Relaxed structures from a DFT study of interstitial Cu at the threading edge (a-type) dislocation in GaN (P63mc)

They can include metastable forms and reference structures, such as a clean host or a free molecule. Learned potentials proposed many of the starting structures, and made any amorphous part.

The defect in the dipole's cell (CuGa340N340, charge -1), relaxed in r2SCAN:
681
Lattice="27.1054 0 -0.0001 1.511 27.6512 -0.0001 0 0 10.3674" pbc="T T T"
Ga 19.521 1.54 0.002
Ga 16.192 1.603 0.002
Ga 22.857 1.594 0.002
Ga 12.819 1.772 0.003
Ga 26.249 1.759 0.003
Ga 2.557 1.944 0.003
Ga 9.425 1.954 0.003
Ga 5.995 2.131 0.001
Ga 17.884 4.286 0
Ga 21.16 4.275 0
Ga 14.597 4.381 -0.001
Ga 24.461 4.351 -0.001
Ga 4.122 4.739 0.004
Ga 7.867 4.757 0.005
Ga 19.523 7.012 -0.001
Ga 16.337 7.072 -0.001
Ga 10.044 7.4 0
Ga 17.976 9.808 0
Ga 21.073 9.777 -0.001
Ga 14.91 9.937 0.002
Ga 24.162 9.853 0
Ga 27.195 10.039 0.002
Ga 11.896 10.126 0.003
Ga 8.969 10.412 0
Ga 16.489 12.681 -0.001
Ga 13.499 12.891 0.001
Ga 1.446 13.052 -0.001
Ga 10.526 13.119 0.003
Ga 4.453 13.261 0.002
Ga 7.515 13.282 0.003
Ga 12.072 15.858 0.004
Ga 2.903 15.969 0.003
Ga 9.044 16.01 0.006
Ga 5.972 16.051 0.005
Ga 13.666 18.605 0.003
Ga 1.304 18.684 0.003
Ga 10.607 18.746 0.007
Ga 4.393 18.795 0.006
Ga 7.506 18.815 0.007
Ga 15.402 21.316 0.009
Ga 26.67 21.365 0.009
Ga 2.722 21.502 0.005
Ga 9.098 21.549 0.006
Ga 12.268 21.46 0.005
Ga 5.909 21.565 0.005
Ga 21.033 23.628 0.015
Ga 17.486 23.91 0.003
Ga 24.587 23.932 0.003
Ga 14.11 24.1 0.004
Ga 27.983 24.126 0.004
Ga 10.792 24.242 0.004
Ga 4.213 24.259 0.004
Ga 7.506 24.297 0.004
Ga 19.346 26.467 0.001
Ga 22.719 26.47 0.001
Ga 15.93 26.668 0.005
Ga 26.151 26.674 0.005
Ga 2.453 26.857 0.005
Ga 12.543 26.852 0.005
Ga 5.838 27.007 0.003
Ga 9.172 27.004 0.003
Cu 21.028 20.387 0.412
N 17.977 9.814 1.946
N 21.077 9.78 1.944
N 14.906 9.948 1.949
N 24.169 9.857 1.944
N 27.211 10.049 1.945
N 11.878 10.14 1.948
N 3.036 10.373 1.927
N 8.943 10.415 1.929
N 5.989 10.648 1.905
N 19.525 12.561 1.931
N 22.574 12.582 1.93
N 16.499 12.697 1.941
N 25.586 12.768 1.938
N 13.506 12.909 1.946
N 1.439 13.062 1.938
N 10.531 13.131 1.942
N 4.44 13.289 1.933
N 7.527 13.31 1.935
N 21.037 15.292 1.897
N 18.036 15.419 1.926
N 24.033 15.463 1.925
N 15.073 15.677 1.941
N 26.983 15.777 1.938
N 12.08 15.875 1.946
N 2.893 15.986 1.942
N 9.055 16.028 1.945
N 5.972 16.065 1.944
N 19.561 18.085 1.9
N 22.498 18.104 1.898
N 16.668 18.435 1.928
N 25.388 18.494 1.925
N 13.662 18.621 1.947
N 1.306 18.696 1.945
N 4.394 18.803 1.95
N 19.521 1.523 1.968
N 16.193 1.582 1.968
N 22.857 1.57 1.968
N 26.253 1.732 1.968
N 12.815 1.75 1.968
N 2.563 1.919 1.97
N 9.419 1.933 1.971
N 5.995 2.097 1.978
N 17.883 4.274 1.963
N 21.163 4.261 1.962
N 24.47 4.334 1.963
N 14.589 4.368 1.964
N 0.73 4.498 1.966
N 11.243 4.536 1.968
N 4.168 4.712 1.975
N 7.818 4.73 1.976
N 19.524 7.007 1.955
N 22.731 7.029 1.955
N 16.325 7.071 1.957
N 25.952 7.143 1.956
N 13.123 7.208 1.959
N 2.092 7.359 1.955
N 9.893 7.411 1.957
N 5.212 7.795 1.955
N 6.781 7.806 1.956
N 7.51 18.822 1.951
N 10.611 18.758 1.95
N 18.466 21.165 1.962
N 23.587 21.189 1.961
N 15.414 21.313 1.962
N 26.656 21.357 1.961
N 2.718 21.496 1.957
N 9.101 21.547 1.958
N 12.274 21.459 1.958
N 5.91 21.561 1.958
N 21.031 23.614 1.987
N 17.477 23.896 1.969
N 24.594 23.913 1.968
N 14.108 24.077 1.965
N 27.984 24.098 1.965
N 4.213 24.238 1.964
N 10.793 24.225 1.965
N 7.507 24.282 1.964
N 19.347 26.448 1.974
N 22.717 26.449 1.974
N 15.928 26.643 1.97
N 26.154 26.644 1.969
N 2.454 26.827 1.968
N 12.544 26.826 1.968
N 5.835 26.981 1.97
N 9.176 26.981 1.97
Ga 19.844 19.932 2.42
Ga 22.213 19.951 2.42
Ga 17.851 0.659 2.594
Ga 21.192 0.658 2.594
Ga 14.469 0.827 2.597
Ga 24.588 0.826 2.597
Ga 0.891 1.009 2.598
Ga 11.082 1.011 2.598
Ga 4.309 1.181 2.595
Ga 7.679 1.182 2.595
Ga 16.22 3.431 2.594
Ga 19.521 3.371 2.595
Ga 22.828 3.417 2.594
Ga 12.883 3.589 2.596
Ga 26.184 3.568 2.596
Ga 2.482 3.757 2.6
Ga 9.499 3.774 2.6
Ga 5.995 3.974 2.601
Ga 17.91 6.118 2.594
Ga 21.134 6.104 2.594
Ga 14.689 6.213 2.594
Ga 24.37 6.175 2.594
Ga 0.526 6.334 2.594
Ga 11.451 6.377 2.595
Ga 3.817 6.534 2.596
Ga 8.176 6.555 2.597
Ga 19.52 8.848 2.594
Ga 16.404 8.914 2.596
Ga 22.648 8.869 2.594
Ga 25.754 8.981 2.597
Ga 13.325 9.053 2.598
Ga 1.7 9.185 2.6
Ga 10.292 9.244 2.6
Ga 4.611 9.552 2.594
Ga 7.378 9.568 2.594
Ga 17.981 11.65 2.591
Ga 21.057 11.613 2.588
Ga 24.129 11.693 2.591
Ga 14.944 11.794 2.595
Ga 27.153 11.893 2.594
Ga 11.946 11.993 2.595
Ga 3.008 12.195 2.595
Ga 8.973 12.237 2.596
Ga 5.989 12.403 2.596
Ga 19.513 14.384 2.578
Ga 22.573 14.406 2.578
Ga 16.493 14.534 2.589
Ga 25.588 14.603 2.588
Ga 13.52 14.76 2.592
Ga 1.442 14.895 2.592
Ga 10.526 14.964 2.596
Ga 4.449 15.094 2.598
Ga 7.507 15.115 2.599
Ga 21.036 17.09 2.552
Ga 18.038 17.245 2.575
Ga 24.032 17.288 2.574
Ga 15.115 17.528 2.586
Ga 26.952 17.616 2.586
Ga 12.102 17.713 2.596
Ga 2.873 17.809 2.596
Ga 5.956 17.886 2.598
Ga 9.047 17.852 2.598
Ga 16.898 20.255 2.604
Ga 25.166 20.307 2.604
Ga 1.167 20.519 2.599
Ga 13.807 20.453 2.598
Ga 4.329 20.629 2.597
Ga 10.668 20.588 2.597
Ga 7.503 20.651 2.597
Ga 19.117 22.901 2.588
Ga 22.948 22.922 2.589
Ga 15.733 23.123 2.589
Ga 26.347 23.163 2.589
Ga 2.58 23.321 2.593
Ga 12.415 23.287 2.593
Ga 5.87 23.392 2.594
Ga 9.138 23.379 2.594
Ga 21.032 25.518 2.589
Ga 17.588 25.718 2.597
Ga 24.484 25.732 2.597
Ga 14.194 25.904 2.596
Ga 27.897 25.922 2.597
Ga 4.174 26.074 2.595
Ga 7.506 26.122 2.595
Ga 10.83 26.062 2.595
N 20.236 19.876 4.422
N 21.824 19.888 4.422
N 17.914 6.122 4.548
N 21.128 6.109 4.547
N 14.713 6.213 4.547
N 24.347 6.18 4.546
N 0.446 6.325 4.543
N 11.535 6.364 4.545
N 3.561 6.492 4.525
N 8.438 6.512 4.526
N 19.517 8.841 4.538
N 16.405 8.903 4.54
N 22.642 8.862 4.538
N 13.342 9.037 4.54
N 25.739 8.968 4.537
N 1.662 9.166 4.534
N 10.333 9.22 4.537
N 4.539 9.537 4.506
N 7.454 9.553 4.507
N 17.97 11.631 4.531
N 21.056 11.596 4.528
N 24.139 11.675 4.529
N 14.937 11.777 4.537
N 27.159 11.878 4.534
N 11.941 11.972 4.539
N 3.005 12.188 4.526
N 8.979 12.229 4.528
N 5.99 12.367 4.516
N 19.501 14.354 4.511
N 22.587 14.376 4.511
N 16.488 14.523 4.528
N 25.595 14.595 4.526
N 13.511 14.739 4.537
N 1.45 14.883 4.531
N 10.519 14.951 4.537
N 4.457 15.077 4.531
N 7.5 15.097 4.533
N 21.039 17.022 4.469
N 18.071 17.247 4.503
N 24.003 17.292 4.502
N 15.131 17.511 4.534
N 26.937 17.606 4.531
N 12.107 17.702 4.542
N 2.869 17.8 4.539
N 9.044 17.842 4.542
N 5.953 17.879 4.541
N 7.502 20.653 4.55
N 17.846 0.688 4.562
N 21.196 0.689 4.562
N 14.469 0.851 4.56
N 24.587 0.854 4.56
N 0.89 1.037 4.561
N 11.083 1.035 4.562
N 4.314 1.214 4.566
N 7.674 1.213 4.566
N 16.219 3.449 4.556
N 19.52 3.389 4.556
N 22.827 3.438 4.556
N 12.89 3.604 4.557
N 26.176 3.587 4.556
N 2.47 3.772 4.564
N 9.513 3.784 4.565
N 5.996 4.033 4.577
N 17.09 20.241 4.551
N 24.978 20.297 4.55
N 13.872 20.447 4.553
N 28.21 20.518 4.552
N 4.309 20.632 4.55
N 10.686 20.587 4.551
N 19.193 22.938 4.56
N 22.874 22.96 4.559
N 15.763 23.133 4.557
N 26.318 23.176 4.556
N 2.57 23.336 4.556
N 12.424 23.297 4.556
N 5.867 23.405 4.555
N 9.139 23.391 4.555
N 21.032 25.566 4.569
N 17.596 25.739 4.565
N 24.476 25.756 4.564
N 14.198 25.925 4.561
N 27.893 25.947 4.56
N 4.176 26.1 4.56
N 7.505 26.142 4.559
N 10.827 26.085 4.561
Ga 4.884 7.714 5.09
Ga 7.111 7.729 5.091
Ga 19.646 18.11 5.144
Ga 22.416 18.13 5.145
Ga 19.521 1.543 5.185
Ga 16.191 1.605 5.186
Ga 22.858 1.596 5.186
Ga 12.82 1.769 5.187
Ga 26.247 1.756 5.187
Ga 2.556 1.941 5.187
Ga 9.426 1.951 5.187
Ga 5.995 2.128 5.184
Ga 17.884 4.287 5.184
Ga 21.161 4.276 5.184
Ga 14.596 4.382 5.183
Ga 24.462 4.352 5.183
Ga 0.708 4.511 5.181
Ga 11.265 4.545 5.181
Ga 4.121 4.738 5.188
Ga 7.867 4.755 5.189
Ga 19.523 7.013 5.183
Ga 22.717 7.036 5.183
Ga 16.337 7.074 5.183
Ga 25.907 7.147 5.181
Ga 13.17 7.207 5.182
Ga 1.944 7.353 5.183
Ga 10.044 7.4 5.184
Ga 17.976 9.81 5.184
Ga 21.073 9.778 5.183
Ga 14.913 9.942 5.186
Ga 24.163 9.855 5.185
Ga 27.193 10.045 5.186
Ga 11.897 10.128 5.187
Ga 3.012 10.374 5.182
Ga 8.97 10.413 5.184
Ga 5.99 10.573 5.172
Ga 19.52 12.554 5.18
Ga 22.578 12.576 5.18
Ga 16.497 12.695 5.182
Ga 25.587 12.768 5.182
Ga 13.502 12.894 5.185
Ga 1.444 13.056 5.184
Ga 10.527 13.12 5.187
Ga 4.452 13.263 5.186
Ga 7.515 13.283 5.187
Ga 21.038 15.274 5.174
Ga 18.052 15.429 5.174
Ga 24.019 15.474 5.174
Ga 15.076 15.663 5.183
Ga 26.983 15.767 5.183
Ga 12.078 15.86 5.188
Ga 2.898 15.971 5.188
Ga 9.046 16.011 5.19
Ga 5.97 16.053 5.189
Ga 16.721 18.41 5.192
Ga 25.339 18.473 5.192
Ga 13.691 18.602 5.19
Ga 1.28 18.681 5.19
Ga 10.617 18.745 5.192
Ga 4.383 18.794 5.191
Ga 7.506 18.814 5.191
Ga 18.831 21.101 5.172
Ga 23.23 21.126 5.171
Ga 15.547 21.288 5.185
Ga 26.528 21.337 5.185
Ga 2.673 21.493 5.188
Ga 9.11 21.546 5.189
Ga 12.32 21.451 5.188
Ga 5.898 21.562 5.189
Ga 21.032 23.679 5.195
Ga 17.514 23.888 5.193
Ga 24.558 23.908 5.193
Ga 14.131 24.08 5.187
Ga 27.961 24.105 5.188
Ga 10.801 24.234 5.187
Ga 4.204 24.251 5.187
Ga 7.506 24.292 5.188
Ga 19.346 26.478 5.187
Ga 22.719 26.48 5.187
Ga 15.937 26.659 5.189
Ga 26.144 26.665 5.19
Ga 2.447 26.849 5.188
Ga 12.549 26.844 5.188
Ga 5.836 27.002 5.187
Ga 9.174 27 5.187
N 19.568 18.118 7.046
N 22.491 18.137 7.047
N 17.883 4.274 7.146
N 21.163 4.261 7.146
N 24.469 4.334 7.147
N 14.589 4.368 7.148
N 19.524 7.008 7.139
N 22.731 7.03 7.139
N 16.325 7.071 7.14
N 25.952 7.143 7.14
N 13.123 7.209 7.142
N 2.092 7.36 7.139
N 9.893 7.411 7.141
N 5.212 7.795 7.139
N 6.78 7.806 7.139
N 17.978 9.815 7.129
N 21.077 9.781 7.127
N 14.906 9.95 7.132
N 24.169 9.859 7.128
N 11.878 10.14 7.132
N 27.211 10.05 7.128
N 3.036 10.373 7.111
N 8.943 10.415 7.112
N 5.989 10.648 7.089
N 19.525 12.564 7.115
N 22.573 12.586 7.115
N 16.5 12.701 7.122
N 25.584 12.772 7.12
N 13.507 12.91 7.13
N 1.438 13.063 7.122
N 10.532 13.131 7.126
N 4.439 13.29 7.117
N 7.527 13.31 7.118
N 21.037 15.302 7.095
N 18.041 15.427 7.103
N 24.028 15.472 7.102
N 15.075 15.681 7.126
N 26.981 15.78 7.123
N 12.082 15.876 7.129
N 2.892 15.987 7.126
N 9.056 16.028 7.129
N 5.972 16.066 7.128
N 16.676 18.437 7.124
N 25.381 18.496 7.123
N 13.669 18.62 7.131
N 1.3 18.695 7.129
N 4.392 18.802 7.133
N 7.51 18.822 7.134
N 10.613 18.758 7.134
N 18.566 21.143 7.082
N 23.487 21.166 7.081
N 15.448 21.31 7.124
N 26.623 21.354 7.123
N 2.706 21.494 7.135
N 9.104 21.546 7.139
N 12.287 21.457 7.136
N 5.907 21.56 7.139
N 14.112 24.073 7.147
N 27.981 24.093 7.146
N 4.211 24.236 7.147
N 10.795 24.223 7.147
N 7.507 24.281 7.147
N 19.521 1.522 7.151
N 16.194 1.582 7.153
N 22.856 1.569 7.152
N 12.816 1.749 7.152
N 26.253 1.731 7.151
N 2.562 1.919 7.154
N 9.419 1.933 7.154
N 5.995 2.097 7.161
N 0.729 4.498 7.15
N 11.243 4.536 7.151
N 4.168 4.711 7.159
N 7.818 4.73 7.16
N 21.031 23.617 7.175
N 17.485 23.882 7.155
N 24.586 23.899 7.155
N 19.349 26.447 7.159
N 22.716 26.448 7.159
N 15.93 26.639 7.153
N 26.151 26.64 7.152
N 2.453 26.826 7.15
N 12.545 26.825 7.151
N 5.835 26.98 7.153
N 9.176 26.98 7.153
Ga 21.036 17.12 7.728
Ga 17.852 0.657 7.779
Ga 21.191 0.656 7.779
Ga 14.47 0.825 7.78
Ga 24.587 0.823 7.78
Ga 0.891 1.008 7.781
Ga 11.082 1.01 7.781
Ga 4.309 1.181 7.778
Ga 7.679 1.182 7.778
Ga 16.22 3.43 7.778
Ga 19.521 3.37 7.778
Ga 22.828 3.416 7.778
Ga 12.883 3.588 7.779
Ga 26.184 3.567 7.779
Ga 2.482 3.757 7.784
Ga 9.499 3.773 7.784
Ga 5.995 3.974 7.784
Ga 17.91 6.118 7.778
Ga 21.134 6.104 7.777
Ga 14.689 6.213 7.778
Ga 24.37 6.175 7.777
Ga 0.526 6.334 7.777
Ga 11.451 6.377 7.778
Ga 3.817 6.534 7.779
Ga 8.176 6.555 7.781
Ga 19.52 8.849 7.777
Ga 16.404 8.915 7.78
Ga 22.648 8.87 7.778
Ga 25.754 8.981 7.78
Ga 13.326 9.053 7.782
Ga 1.699 9.186 7.783
Ga 10.293 9.244 7.784
Ga 4.611 9.552 7.777
Ga 7.378 9.569 7.777
Ga 21.057 11.615 7.772
Ga 17.981 11.652 7.775
Ga 24.129 11.695 7.774
Ga 14.946 11.796 7.778
Ga 27.151 11.895 7.776
Ga 11.946 11.993 7.779
Ga 3.007 12.195 7.779
Ga 8.973 12.237 7.78
Ga 5.988 12.404 7.78
Ga 19.511 14.389 7.765
Ga 22.575 14.411 7.764
Ga 16.498 14.539 7.771
Ga 25.583 14.609 7.77
Ga 13.521 14.762 7.777
Ga 1.44 14.896 7.777
Ga 10.527 14.964 7.78
Ga 4.449 15.095 7.781
Ga 7.507 15.115 7.782
Ga 18.062 17.258 7.759
Ga 24.009 17.301 7.76
Ga 15.119 17.53 7.779
Ga 26.947 17.619 7.779
Ga 12.105 17.715 7.78
Ga 2.87 17.811 7.781
Ga 5.956 17.887 7.781
Ga 9.048 17.852 7.781
Ga 19.894 19.934 7.765
Ga 22.164 19.953 7.765
Ga 16.945 20.268 7.769
Ga 25.118 20.32 7.768
Ga 1.148 20.521 7.771
Ga 13.826 20.455 7.771
Ga 4.323 20.63 7.776
Ga 10.674 20.589 7.776
Ga 7.503 20.651 7.777
Ga 19.128 22.88 7.786
Ga 22.936 22.902 7.785
Ga 15.734 23.119 7.774
Ga 26.346 23.158 7.774
Ga 2.579 23.319 7.775
Ga 12.416 23.285 7.775
Ga 5.87 23.391 7.777
Ga 9.138 23.378 7.777
Ga 21.031 25.511 7.78
Ga 17.59 25.71 7.777
Ga 24.482 25.724 7.777
Ga 14.195 25.902 7.777
Ga 27.896 25.919 7.778
Ga 4.174 26.073 7.778
Ga 7.506 26.121 7.778
Ga 10.83 26.061 7.778
N 19.564 19.796 9.638
N 22.5 19.821 9.638
N 17.848 0.681 9.747
N 21.194 0.683 9.747
N 14.467 0.857 9.743
N 24.59 0.861 9.743
N 0.892 1.044 9.744
N 11.08 1.04 9.745
N 4.315 1.217 9.749
N 7.673 1.216 9.749
N 16.221 3.447 9.74
N 19.52 3.387 9.74
N 22.826 3.436 9.739
N 12.889 3.606 9.74
N 26.177 3.59 9.74
N 2.47 3.774 9.747
N 9.512 3.787 9.748
N 17.914 6.121 9.731
N 21.127 6.108 9.731
N 14.713 6.212 9.731
N 24.346 6.179 9.73
N 0.446 6.325 9.727
N 11.534 6.363 9.729
N 3.561 6.492 9.708
N 8.438 6.512 9.709
N 19.517 8.839 9.722
N 16.405 8.901 9.723
N 22.642 8.86 9.721
N 13.34 9.034 9.723
N 25.739 8.966 9.72
N 1.664 9.162 9.717
N 10.333 9.219 9.72
N 4.54 9.535 9.689
N 7.454 9.552 9.69
N 17.97 11.629 9.714
N 21.056 11.595 9.711
N 24.138 11.672 9.713
N 14.931 11.768 9.719
N 27.166 11.868 9.716
N 11.939 11.969 9.723
N 3.008 12.185 9.71
N 8.978 12.228 9.712
N 5.991 12.365 9.7
N 19.5 14.355 9.697
N 22.588 14.377 9.696
N 16.467 14.498 9.709
N 25.616 14.569 9.707
N 13.502 14.734 9.721
N 1.459 14.878 9.715
N 10.515 14.948 9.72
N 4.461 15.074 9.715
N 7.5 15.095 9.716
N 21.038 17.062 9.654
N 18.003 17.185 9.684
N 24.07 17.23 9.684
N 15.096 17.502 9.72
N 26.971 17.597 9.718
N 12.089 17.697 9.725
N 2.885 17.796 9.722
N 9.038 17.839 9.725
N 5.958 17.877 9.724
N 16.828 20.271 9.714
N 25.237 20.329 9.712
N 1.195 20.522 9.725
N 13.778 20.45 9.727
N 4.338 20.631 9.729
N 10.656 20.587 9.73
N 7.501 20.652 9.731
N 15.723 23.152 9.745
N 26.357 23.197 9.744
N 2.586 23.344 9.74
N 12.407 23.305 9.74
N 5.871 23.409 9.738
N 9.134 23.394 9.739
N 17.584 25.753 9.744
N 24.488 25.772 9.744
N 14.189 25.939 9.742
N 27.902 25.962 9.742
N 4.18 26.106 9.743
N 7.505 26.146 9.742
N 10.823 26.091 9.744
N 5.996 4.035 9.76
N 19.123 22.929 9.754
N 22.945 22.954 9.753
N 21.032 25.536 9.759
Ga 4.885 7.713 10.274
Ga 7.111 7.729 10.275
Ga 21.038 15.294 10.34
Ga 19.564 18.073 10.333
Ga 22.496 18.096 10.332
Ga 16.687 18.421 10.347
Ga 25.371 18.485 10.346
Ga 0.709 4.512 10.365
Ga 11.264 4.546 10.365
Ga 22.717 7.035 10.366
Ga 25.907 7.145 10.365
Ga 13.169 7.205 10.365
Ga 1.945 7.351 10.366
Ga 3.013 10.372 10.366
Ga 5.99 10.572 10.355
Ga 19.521 12.554 10.362
Ga 22.577 12.576 10.362
Ga 25.595 12.753 10.366
Ga 18.026 15.399 10.359
Ga 24.045 15.444 10.359
Ga 15.067 15.658 10.363
Ga 26.991 15.762 10.363
Ga 18.504 21.111 10.365
Ga 23.554 21.142 10.365
